Relaxed structures: P21/m TiS3(001) on Fm-3m PbTe(100)

4 cells of TiS3(001) on 3 of PbTe(100), with [010] along [001]; the film is strained by −2.1% and −4.4% in the plane and +2.2% along its normal. The learned potential PET-MAD placed the film on the substrate, for up to three pairs of terminations. DFT then relaxed up to 6 Å on each side of the interface, with the rest of the substrate held and the rest of the film rigid, and the same atoms of each slab alone.

The interface (21 Pb, 72 S, 21 Te and 24 Ti atoms), relaxed in r2SCAN+rVV10:
138
Lattice="4.6017 4.6017 0 -9.2034 4.6017 0 0 0 60.48" pbc="T T F"
Te -2.306 2.303 7.039
Te 2.296 2.303 7.039
Te -2.306 6.905 7.039
Pb -0.006 0.011 7.189
Pb -4.607 4.613 7.189
Pb -0.006 4.613 7.189
Pb -2.298 2.302 10.161
Pb -6.9 6.903 10.161
Pb -2.298 6.903 10.161
Te -4.602 4.597 10.26
Te 0 4.597 10.26
Te -4.602 9.199 10.26
Pb 0 0 13.553
Te -2.301 2.301 13.553
Te 2.301 2.301 13.553
Pb -4.602 4.602 13.553
Pb 0 4.602 13.553
Te -2.301 6.902 13.553
Te 0 0 16.807
Pb -2.301 2.301 16.807
Pb 2.301 2.301 16.807
Te -4.602 4.602 16.807
Te 0 4.602 16.807
Pb -2.301 6.902 16.807
Pb 0 0 20.061
Te -2.301 2.301 20.061
Te 2.301 2.301 20.061
Pb -4.602 4.602 20.061
Pb 0 4.602 20.061
Te -2.301 6.902 20.061
Pb -2.281 2.313 23.433
Pb 2.316 2.319 23.402
Te -9.176 4.619 23.359
Te -4.579 4.623 23.359
Te 0.025 4.62 23.389
Pb -2.275 6.911 23.404
Te -2.27 2.324 26.529
Pb -4.602 4.595 26.455
Pb -0.001 4.585 26.513
Te -6.869 6.926 26.498
Te -2.269 6.927 26.501
Pb -4.593 9.187 26.455
S -4.32 2.238 29.81
S 0.004 2.537 29.795
S -5.748 3.69 29.802
S -2.011 4.559 29.794
S 2.286 4.83 29.809
S -7.766 5.692 29.824
S -3.464 5.985 29.825
S -5.459 8.009 29.802
Ti -0.44 0.672 31.348
Ti 1.871 2.962 31.345
Ti -3.878 4.11 31.348
Ti -1.589 6.422 31.345
S -2.157 2.394 32.247
S 0.142 4.694 32.247
S -5.607 5.843 32.248
S -3.31 8.148 32.248
S 0.717 1.818 33.158
S -5.035 2.967 33.158
S 3.019 4.117 33.158
S -2.732 5.267 33.158
Ti -1.009 3.542 34.061
Ti -6.761 4.693 34.061
Ti 1.292 5.843 34.061
Ti -4.46 6.994 34.061
S -1.442 1.667 35.597
S -2.866 3.118 35.608
S 0.859 3.968 35.597
S -4.894 5.119 35.597
S -0.565 5.418 35.608
S -6.317 6.569 35.608
S -2.593 7.42 35.597
S -4.016 8.87 35.608
S 0.636 1.879 38.712
S -5.116 3.03 38.712
S -0.785 3.331 38.733
S 2.937 4.18 38.712
S -6.537 4.482 38.733
S -2.815 5.331 38.712
S 1.516 5.632 38.733
S -4.236 6.782 38.733
Ti -1.219 1.449 40.265
Ti 1.081 3.75 40.265
Ti -4.671 4.901 40.265
Ti -2.37 7.202 40.265
S -2.945 3.178 41.178
S -0.644 5.479 41.178
S -6.396 6.629 41.178
S -4.095 8.93 41.178
S -0.07 2.6 42.08
S -5.822 3.75 42.08
S 2.231 4.901 42.08
S -3.521 6.051 42.08
Ti -1.795 4.329 42.994
Ti -7.547 5.479 42.994
Ti 0.505 6.63 42.994
Ti -5.247 7.78 42.994
S -0.201 0.453 44.541
S -2.229 2.454 44.53
S 2.1 2.754 44.541
S -3.652 3.904 44.541
S 0.072 4.755 44.53
S -5.68 5.905 44.53
S -1.351 6.205 44.541
S -3.379 8.206 44.53
S -0.151 2.666 47.644
S -5.903 3.816 47.644
S 2.15 4.967 47.644
S -3.602 6.117 47.644
S -1.571 4.118 47.666
S -7.323 5.268 47.666
S 0.73 6.419 47.666
S -5.022 7.569 47.666
Ti -2.006 2.236 49.198
Ti 0.295 4.537 49.198
Ti -5.457 5.687 49.198
Ti -3.156 7.988 49.198
S -0.28 0.51 50.108
S 2.021 2.811 50.108
S -3.731 3.962 50.108
S -1.43 6.263 50.108
S -0.856 3.386 51.001
S -6.608 4.537 51.001
S 1.445 5.687 51.001
S -4.308 6.838 51.001
Ti 0.868 1.664 51.912
Ti -4.884 2.815 51.912
Ti 3.169 3.965 51.912
Ti -2.583 5.116 51.912
S -0.997 1.234 53.449
S -3.019 3.244 53.448
S 1.304 3.535 53.449
S -8.771 4.395 53.448
S -4.448 4.686 53.449
S -0.718 5.545 53.448
S -6.47 6.696 53.448
S -2.147 6.987 53.449

The strained slab of P21/m TiS3(001) alone (72 S and 24 Ti atoms), relaxed in r2SCAN+rVV10:
96
Lattice="4.6017 4.6017 0 -9.2034 4.6017 0 0 0 38.4" pbc="T T F"
S -4.3 2.261 7.379
S 0.011 2.545 7.381
S -5.741 3.696 7.381
S -1.999 4.562 7.379
S 2.311 4.846 7.382
S -7.751 5.712 7.38
S -3.44 5.997 7.382
S -5.45 8.013 7.379
Ti -0.418 0.676 8.915
Ti 1.883 2.977 8.915
Ti -3.869 4.128 8.915
Ti -1.568 6.429 8.915
S -2.143 2.403 9.821
S 0.157 4.704 9.821
S -5.595 5.854 9.821
S -3.294 8.155 9.821
S 0.732 1.827 10.729
S -5.02 2.978 10.728
S 3.033 4.128 10.729
S -2.719 5.278 10.728
Ti -0.994 3.552 11.632
Ti -6.746 4.703 11.632
Ti 1.307 5.853 11.632
Ti -4.446 7.004 11.632
S -1.428 1.677 13.168
S -2.851 3.128 13.179
S 0.873 3.978 13.168
S -4.879 5.129 13.168
S -0.55 5.429 13.179
S -6.303 6.579 13.179
S -2.578 7.43 13.168
S -4.002 8.88 13.179
S 0.65 1.89 16.283
S -5.102 3.04 16.283
S -0.77 3.341 16.304
S 2.951 4.19 16.283
S -6.522 4.492 16.304
S -2.801 5.341 16.283
S 1.531 5.642 16.304
S -4.222 6.793 16.304
Ti -1.205 1.46 17.836
Ti 1.096 3.76 17.836
Ti -4.656 4.911 17.836
Ti -2.356 7.212 17.836
S -2.93 3.188 18.749
S -0.629 5.489 18.749
S -6.382 6.639 18.749
S -4.081 8.94 18.749
S -0.056 2.61 19.651
S -5.808 3.76 19.651
S 2.245 4.911 19.651
S -3.507 6.061 19.651
Ti -1.781 4.339 20.565
Ti -7.533 5.489 20.565
Ti 0.52 6.64 20.565
Ti -5.232 7.79 20.565
S -0.187 0.463 22.112
S -2.215 2.464 22.101
S 2.114 2.764 22.112
S -3.638 3.914 22.112
S 0.086 4.765 22.101
S -5.666 5.915 22.101
S -1.337 6.215 22.112
S -3.365 8.216 22.101
S -0.136 2.676 25.215
S -5.888 3.827 25.215
S -1.557 4.128 25.236
S 2.164 4.977 25.215
S -7.309 5.278 25.236
S -3.588 6.128 25.215
S 0.744 6.429 25.236
S -5.008 7.579 25.236
Ti -1.992 2.246 26.769
Ti 0.309 4.547 26.769
Ti -5.443 5.697 26.769
Ti -3.142 7.998 26.769
S -0.265 0.521 27.679
S 2.035 2.822 27.679
S -3.717 3.972 27.679
S -1.416 6.273 27.679
S -0.842 3.397 28.572
S -6.594 4.547 28.572
S 1.459 5.697 28.572
S -4.293 6.848 28.572
Ti 0.882 1.675 29.483
Ti -4.87 2.825 29.483
Ti 3.183 3.975 29.483
Ti -2.569 5.126 29.483
S -0.982 1.245 31.02
S -3.005 3.254 31.019
S 1.319 3.546 31.02
S -8.757 4.405 31.019
S -4.433 4.696 31.02
S -0.704 5.555 31.019
S -6.456 6.706 31.019
S -2.133 6.997 31.02
